Relaxed crystal structures

MnSnTeO6 (P321), relaxed in r2SCAN+U:
{"group": "P321", "cell": {"a": 8.827, "c": 4.809}, "sites": [["Mn", "3e", 0.3722, 0, 0], ["Sn", "3f", 0.7006, 0, 0.5], ["Te", "1a", 0, 0, 0], ["Te", "2d", "1/3", "2/3", 0.4913], ["O", "6g", 0.0951, 0.2073, 0.2249], ["O", "6g", 0.1254, 0.5908, 0.2712], ["O", "6g", 0.2243, 0.4548, 0.7144]]}

Ca2YMn3O9 (Pnma), relaxed in r2SCAN+U:
{"group": "Pnma", "cell": {"a": 16.201, "b": 7.474, "c": 5.282}, "sites": [["Ca", "4c", 0.0165, 0.25, 0.489], ["Ca", "4c", 0.1812, 0.25, 0.0139], ["Y", "4c", 0.3518, 0.25, 0.4929], ["Mn", "4a", 0, 0, 0], ["Mn", "8d", 0.1673, 0.0012, 0.5028], ["O", "4c", 0.1601, 0.25, 0.5817], ["O", "4c", 0.3248, 0.25, 0.915], ["O", "4c", 0.4937, 0.25, 0.5781], ["O", "8d", 0.0723, 0.5485, 0.7149], ["O", "8d", 0.0986, 0.0328, 0.2095], ["O", "8d", 0.2346, 0.5457, 0.8035]]}

Mn7(HPO4)4(PO4)2 (P-1), relaxed in r2SCAN+U:
{"group": "P-1", "cell": {"a": 6.622, "b": 8.063, "c": 9.748, "alpha": 104.17, "beta": 109.74, "gamma": 101.02}, "sites": [["Mn", "1a", 0, 0, 0], ["Mn", "2i", 0.0514, 0.7149, 0.513], ["Mn", "2i", 0.2815, 0.8163, 0.2821], ["Mn", "2i", 0.3876, 0.454, 0.113], ["H", "2i", 0.1808, 0.8749, 0.8099], ["H", "2i", 0.3703, 0.4217, 0.5548], ["P", "2i", 0.0828, 0.5792, 0.8259], ["P", "2i", 0.2296, 0.1419, 0.7808], ["P", "2i", 0.4157, 0.2336, 0.3759], ["O", "2i", 0.0228, 0.1655, 0.665], ["O", "2i", 0.0481, 0.5445, 0.6554], ["O", "2i", 0.1062, 0.7784, 0.9014], ["O", "2i", 0.1245, 0.5401, 0.1677], ["O", "2i", 0.2105, 0.9339, 0.7322], ["O", "2i", 0.2249, 0.185, 0.9423], ["O", "2i", 0.262, 0.0618, 0.2427], ["O", "2i", 0.2803, 0.2979, 0.476], ["O", "2i", 0.2961, 0.5346, 0.9098], ["O", "2i", 0.3849, 0.8028, 0.512], ["O", "2i", 0.4469, 0.2384, 0.7753], ["O", "2i", 0.4905, 0.3861, 0.3212]]}

Li5Mn3Ti2O10 (P-1), relaxed in r2SCAN+U:
{"group": "P-1", "cell": {"a": 5.174, "b": 5.21, "c": 7.779, "alpha": 107.24, "beta": 101.5, "gamma": 101.5}, "sites": [["Li", "1a", 0, 0, 0], ["Li", "2i", 0.1144, 0.2075, 0.725], ["Li", "2i", 0.2758, 0.6072, 0.1045], ["Mn", "1f", 0.5, 0, 0.5], ["Mn", "2i", 0.1873, 0.3867, 0.3964], ["Ti", "2i", 0.4021, 0.7841, 0.8134], ["O", "2i", 0.0744, 0.6097, 0.8485], ["O", "2i", 0.1856, 0.8164, 0.5663], ["O", "2i", 0.2791, 0.0048, 0.2665], ["O", "2i", 0.3609, 0.168, 0.9556], ["O", "2i", 0.4511, 0.4349, 0.6699]]}

Li5Mn3Ti2O10 (P-1), relaxed in r2SCAN+U:
{"group": "P-1", "cell": {"a": 5.241, "b": 5.135, "c": 7.923, "alpha": 108.88, "beta": 103.77, "gamma": 98.16}, "sites": [["Mn", "1a", 0, 0, 0], ["Li", "2i", 0.1212, 0.2023, 0.7069], ["Li", "2i", 0.308, 0.606, 0.0969], ["Li", "1f", 0.5, 0, 0.5], ["Mn", "2i", 0.1981, 0.4022, 0.4018], ["Ti", "2i", 0.4009, 0.7965, 0.7985], ["O", "2i", 0.0782, 0.6392, 0.858], ["O", "2i", 0.1818, 0.8174, 0.5735], ["O", "2i", 0.2538, 0.0075, 0.2262], ["O", "2i", 0.3667, 0.1843, 0.9541], ["O", "2i", 0.4481, 0.4317, 0.6694]]}
